Relaxed structures: Fdd2 PtF4(100) on P-3m1 Ba3MgNb2O9(0001)

2 cells of PtF4(100) on 2 of Ba3MgNb2O9(0001), with [001] along [2-1-10]; the film is strained by +4.1% and +4.0% in the plane and −3.2% along its normal. The learned potential PET-MAD placed the film on the substrate, for up to three pairs of terminations. DFT then relaxed up to 6 Å on each side of the interface, with the rest of the substrate held and the rest of the film rigid, and the same atoms of each slab alone.

The interface (18 Ba, 64 F, 6 Mg, 12 Nb, 54 O and 16 Pt atoms), relaxed in r2SCAN+rVV10:
170
Lattice="-2.8809 4.9899 0 -8.6427 -4.9899 0 0 0 53.76" pbc="T T F"
Mg -8.639 -4.986 6.782
O -8.653 -3.245 7.361
O -10.013 -0.865 7.365
O -4.381 4.116 7.372
Ba -5.623 -3.243 7.454
Ba -3.035 1.574 7.55
O -7.236 -0.857 7.562
O -4.289 -0.863 7.589
O -5.78 1.703 7.594
Nb -2.906 -1.678 8.479
Nb -8.599 -1.635 8.463
Ba -5.766 -0.003 9.748
O -7.219 -2.531 9.759
O -4.341 -2.504 9.804
O -8.677 0 9.76
O -2.85 0.026 9.793
O -4.285 2.508 9.795
O -1.478 2.475 9.757
Ba -11.519 0.001 9.951
Nb -2.885 1.662 11.047
Nb -5.748 -3.317 11.059
O -7.163 -4.136 12.106
O -5.762 -1.708 12.106
O -7.241 0.854 12.106
O -4.282 0.854 12.106
O -1.479 0.854 12.106
O -2.881 3.282 12.106
Ba -8.643 -1.663 12.155
Ba -2.881 -1.663 12.155
Mg -5.762 0 13.335
Mg 0 0 13.335
Ba -5.762 -3.327 14.515
Ba -2.881 1.663 14.515
O -8.643 -3.282 14.564
O -10.044 -0.854 14.564
O -7.241 -0.854 14.564
O -4.282 -0.854 14.564
O -1.479 -0.854 14.564
O -5.762 1.708 14.564
Nb -8.643 -1.663 15.603
Nb -2.881 -1.663 15.603
O -7.202 -2.495 16.871
O -4.321 -2.495 16.871
O -8.643 0 16.871
Ba -5.762 0 16.871
O -2.881 0 16.871
Ba 0 0 16.871
O -4.321 2.495 16.871
O -1.44 2.495 16.871
Nb -5.762 -3.327 18.138
Nb -2.881 1.663 18.138
O -7.163 -4.136 19.178
Ba -8.643 -1.663 19.227
O -5.762 -1.708 19.178
Ba -2.881 -1.663 19.227
O -7.241 0.854 19.178
O -4.282 0.854 19.178
O -1.479 0.854 19.178
O -2.881 3.282 19.178
Mg -5.762 0 20.407
Mg 0 0 20.407
O -8.643 -3.282 21.636
Ba -5.762 -3.327 21.586
O -10.044 -0.854 21.636
O -7.241 -0.854 21.636
O -4.282 -0.854 21.636
O -1.479 -0.854 21.636
O -5.762 1.708 21.636
Ba -2.881 1.663 21.586
Nb -8.646 -1.662 22.745
Nb -2.877 -1.66 22.727
O -10.077 -2.481 23.907
O -7.187 -2.46 23.947
O -4.31 -2.482 23.942
O -8.603 0 23.927
Ba -5.777 -0.008 23.942
O -2.896 -0.015 23.903
O -4.356 2.477 23.917
Ba -8.614 -4.968 24.021
Nb -2.912 1.641 25.283
Nb -5.717 -3.294 25.359
O -10.006 0.831 26.108
O -1.472 0.869 26.115
O -2.902 3.272 26.124
O -5.732 -1.667 26.314
O -7.183 0.835 26.282
O -4.306 0.767 26.253
Ba -8.82 -1.706 26.499
Ba -2.687 -1.53 26.469
Mg -5.766 -0.001 27.378
F -7.982 -3.215 28.575
F -5.413 1.655 28.571
F -6.82 -0.773 28.941
F -4.205 4.085 28.863
F -9.474 -1.053 29.141
F -3.94 -1.095 29.073
Pt -8.014 -1.947 29.982
Pt -5.319 3.012 29.959
F -3.729 1.988 30.649
F -6.44 -3.045 30.676
F -9.282 -3.212 30.861
F -6.471 1.682 30.951
F -2.293 -0.614 31.375
F -8.066 -0.608 31.468
Pt -2.296 1.331 32.025
Pt -8.051 1.302 32.108
F -5.15 -1.95 32.832
F -2.271 3.038 32.805
F -9.527 0.58 33.244
F -3.797 0.589 33.211
F -8.038 -2.131 33.308
F -6.634 0.502 33.321
F -0.821 0.528 33.26
F -5.186 2.857 33.299
Pt -8.11 -3.641 34.41
Pt -5.229 1.349 34.41
F -9.499 -3.012 35.515
F -8.056 -0.508 35.537
F -2.294 -0.508 35.537
F -10.994 -0.385 35.497
F -5.233 -0.385 35.497
F -6.618 1.978 35.515
F -6.679 -2.888 35.56
F -3.798 2.102 35.56
Pt -6.667 -1.145 36.636
Pt -3.786 3.844 36.636
F -5.151 -1.988 37.725
F -9.476 0.339 37.738
F -3.714 0.339 37.738
F -2.27 3.002 37.725
F -8.027 -1.978 37.801
F -6.602 0.342 37.777
F -0.84 0.342 37.777
F -5.146 3.012 37.801
Pt -9.55 -1.146 38.88
Pt -3.789 -1.146 38.88
F -6.615 -3.003 40.008
F -9.554 -2.88 39.968
F -10.939 -0.517 39.986
F -5.178 -0.517 39.986
F -8.12 -0.393 40.031
F -2.358 -0.393 40.031
F -3.734 1.987 40.008
F -6.673 2.11 39.968
Pt -8.107 1.349 41.106
Pt -2.345 1.349 41.106
F -5.185 -2.109 42.187
F -9.468 0.492 42.241
F -6.605 0.518 42.219
F -3.706 0.492 42.241
F -0.844 0.518 42.219
F -2.304 2.881 42.187
F -8.09 -2.069 42.347
F -5.209 2.921 42.347
Pt -8.089 -3.662 43.353
Pt -5.208 1.328 43.353
F -10.858 -0.444 44.337
F -5.096 -0.444 44.337
F -9.435 -2.995 44.494
F -6.618 -3 44.491
F -6.555 1.995 44.494
F -3.737 1.99 44.491
F -7.769 -0.563 44.717
F -2.008 -0.563 44.717
Pt -6.346 -1.336 45.642
Pt -3.466 3.654 45.642
F -5.933 0.039 46.828
F -0.171 0.039 46.828
F -7.349 -2.211 46.956
F -4.468 2.779 46.956

The strained slab of Fdd2 PtF4(100) alone (64 F and 16 Pt atoms), relaxed in r2SCAN+rVV10:
80
Lattice="-2.8809 4.9899 0 -8.6427 -4.9899 0 0 0 32" pbc="T T F"
F -8.098 -3.242 6.876
F -5.216 1.747 6.875
F -6.75 -0.929 7.435
F -3.867 4.061 7.435
F -9.502 -1.02 7.584
F -3.739 -1.02 7.584
Pt -8.053 -1.977 8.248
Pt -5.171 3.012 8.248
F -6.478 -3.239 8.904
F -3.596 1.749 8.903
F -9.36 -3.348 9.123
F -6.478 1.642 9.122
F -7.997 -0.613 9.753
F -2.235 -0.613 9.752
Pt -8.032 1.311 10.26
Pt -2.27 1.31 10.26
F -5.168 -1.899 10.908
F -2.286 3.09 10.908
F -9.511 0.642 11.443
F -3.749 0.641 11.444
F -8.062 -2.091 11.54
F -6.643 0.572 11.523
F -0.881 0.572 11.524
F -5.181 2.899 11.541
Pt -8.109 -3.606 12.624
Pt -5.228 1.384 12.624
F -9.498 -2.977 13.729
F -10.993 -0.351 13.711
F -5.232 -0.351 13.711
F -6.617 2.013 13.729
F -6.678 -2.853 13.774
F -8.055 -0.473 13.751
F -2.293 -0.473 13.751
F -3.797 2.136 13.774
Pt -6.666 -1.111 14.85
Pt -3.785 3.879 14.85
F -5.15 -1.954 15.939
F -2.269 3.036 15.939
F -8.026 -1.943 16.015
F -9.475 0.373 15.952
F -6.601 0.377 15.991
F -3.713 0.373 15.952
F -0.839 0.377 15.991
F -5.145 3.047 16.015
Pt -9.549 -1.111 17.094
Pt -3.788 -1.111 17.094
F -6.614 -2.968 18.222
F -9.553 -2.846 18.182
F -10.938 -0.483 18.2
F -5.177 -0.482 18.2
F -8.119 -0.358 18.244
F -2.357 -0.358 18.244
F -3.733 2.022 18.222
F -6.672 2.144 18.182
Pt -8.106 1.384 19.32
Pt -2.344 1.384 19.32
F -5.184 -2.074 20.401
F -6.604 0.553 20.433
F -0.843 0.553 20.433
F -2.303 2.916 20.401
F -9.467 0.527 20.455
F -3.705 0.527 20.455
F -8.089 -2.034 20.561
F -5.208 2.955 20.561
Pt -8.088 -3.627 21.567
Pt -5.207 1.363 21.567
F -10.857 -0.409 22.551
F -5.095 -0.409 22.551
F -9.434 -2.96 22.708
F -6.617 -2.965 22.705
F -6.554 2.03 22.708
F -3.736 2.025 22.705
F -7.768 -0.528 22.931
F -2.007 -0.528 22.931
Pt -6.345 -1.302 23.856
Pt -3.465 3.688 23.856
F -5.932 0.074 25.041
F -0.17 0.074 25.041
F -7.348 -2.177 25.17
F -4.467 2.813 25.17
